Relaxed crystal structures

Ba3ZrO5 (Pmm2), relaxed in r2SCAN:
{"group": "Pmm2", "cell": {"a": 9.478, "b": 4.155, "c": 4.157}, "sites": [["Zr", "1a", 0, 0, 0], ["O", "1a", 0, 0, 0.4997], ["O", "1b", 0, 0.5, 0.0026], ["O", "2e", 0.2241, 0, 0.9962], ["Ba", "2f", 0.2137, 0.5, 0.5012], ["Ba", "1c", 0.5, 0, 0.0195], ["O", "1d", 0.5, 0.5, 0.4658]]}

Ba3ZrO5 (Immm), relaxed in r2SCAN:
{"group": "Immm", "cell": {"a": 6.239, "b": 12.683, "c": 4.118}, "sites": [["Zr", "2a", 0, 0, 0], ["O", "2c", 0.5, 0.5, 0], ["Ba", "2d", 0.5, 0, 0.5], ["Ba", "4h", 0, 0.2165, 0.5], ["O", "8n", 0.237, 0.1214, 0]]}

Ba3ZrO5 (C2/c), relaxed in r2SCAN:
{"group": "C2/c", "cell": {"a": 13.325, "b": 6.248, "c": 8.234, "beta": 108.03}, "sites": [["Ba", "4e", 0, 0.4878, 0.25], ["Ba", "8f", 0.2171, 0.0033, 0.8601], ["Zr", "4a", 0, 0, 0], ["O", "4e", 0, 0.9492, 0.25], ["O", "8f", 0.1189, 0.2407, 0.5357], ["O", "8f", 0.1231, 0.2294, 0.0851]]}

Ba5Zr2O9 (P2/c), relaxed in r2SCAN:
{"group": "P2/c", "cell": {"a": 9.72, "b": 4.169, "c": 14.152, "beta": 99.46}, "sites": [["Zr", "4g", 0.2164, 0.2464, 0.3153], ["O", "2e", 0, 0.2408, 0.25], ["O", "4g", 0.2078, 0.7404, 0.3149], ["O", "4g", 0.4195, 0.2248, 0.3902], ["O", "4g", 0.1432, 0.2388, 0.4535], ["O", "4g", 0.2744, 0.2218, 0.1806], ["Ba", "4g", 0.943, 0.749, 0.3745], ["Ba", "4g", 0.3296, 0.7426, 0.5069], ["Ba", "2f", 0.5, 0.8232, 0.25]]}

Ba8Zr3O14 (P2/c), relaxed in r2SCAN:
{"group": "P2/c", "cell": {"a": 15.844, "b": 4.167, "c": 14.135, "beta": 106.17}, "sites": [["Zr", "4g", 0.1364, 0.2471, 0.3334], ["O", "2e", 0, 0.2412, 0.25], ["O", "4g", 0.1305, 0.741, 0.3325], ["O", "4g", 0.2642, 0.2239, 0.4258], ["O", "4g", 0.0904, 0.239, 0.4658], ["O", "4g", 0.1732, 0.2222, 0.2036], ["Ba", "4g", 0.9641, 0.7492, 0.3697], ["Ba", "4g", 0.2079, 0.7437, 0.5346], ["Ba", "4g", 0.3162, 0.8341, 0.2907], ["Zr", "2f", 0.5, 0.2384, 0.25], ["O", "2f", 0.5, 0.729, 0.25], ["O", "4g", 0.632, 0.213, 0.3417], ["O", "4g", 0.4587, 0.213, 0.3812], ["Ba", "4g", 0.5798, 0.734, 0.4483]]}
